Relaxed crystal structures

AgCuAl2Te4 (I-42m), relaxed in HSE06:
{"group": "I-42m", "cell": {"a": 6.08, "c": 12.597}, "sites": [["Ag", "2a", 0, 0, 0], ["Cu", "2b", 0, 0, 0.5], ["Al", "4d", 0, 0.5, 0.25], ["Te", "8i", 0.238, 0.238, 0.3727]]}

CuAuAl2Te4 (I-42m), relaxed in HSE06:
{"group": "I-42m", "cell": {"a": 6.078, "c": 12.446}, "sites": [["Au", "2a", 0, 0, 0], ["Cu", "2b", 0, 0, 0.5], ["Al", "4d", 0, 0.5, 0.25], ["Te", "8i", 0.24, 0.24, 0.3745]]}

SrCu2SiTe4 (I-42m), relaxed in HSE06:
{"group": "I-42m", "cell": {"a": 7.025, "c": 9.555}, "sites": [["Sr", "2a", 0, 0, 0], ["Si", "2b", 0, 0, 0.5], ["Cu", "4d", 0, 0.5, 0.25], ["Te", "8i", 0.2031, 0.2031, 0.3453]]}

Cu2CdTiSe4 (I-42m), relaxed in HSE06:
{"group": "I-42m", "cell": {"a": 5.799, "c": 11.248}, "sites": [["Cd", "2a", 0, 0, 0], ["Ti", "2b", 0, 0, 0.5], ["Cu", "4d", 0, 0.5, 0.25], ["Se", "8i", 0.2309, 0.2309, 0.3685]]}

NaCuGa2Te4 (I-42m), relaxed in r2SCAN:
{"group": "I-42m", "cell": {"a": 6.147, "c": 12.91}, "sites": [["Na", "2a", 0, 0, 0], ["Cu", "2b", 0, 0, 0.5], ["Ga", "4d", 0, 0.5, 0.25], ["Te", "8i", 0.2281, 0.2281, 0.3697]]}

KCu2SbSe4 (I-42m), relaxed in HSE06:
{"group": "I-42m", "cell": {"a": 6.62, "c": 9.776}, "sites": [["K", "2a", 0, 0, 0], ["Sb", "2b", 0, 0, 0.5], ["Cu", "4d", 0, 0.5, 0.25], ["Se", "8i", 0.2099, 0.2099, 0.3415]]}

PbCu2SiTe4 (I-42m), relaxed in r2SCAN:
{"group": "I-42m", "cell": {"a": 6.534, "c": 11.259}, "sites": [["Pb", "2a", 0, 0, 0], ["Si", "2b", 0, 0, 0.5], ["Cu", "4d", 0, 0.5, 0.25], ["Te", "8i", 0.2112, 0.2112, 0.3555]]}
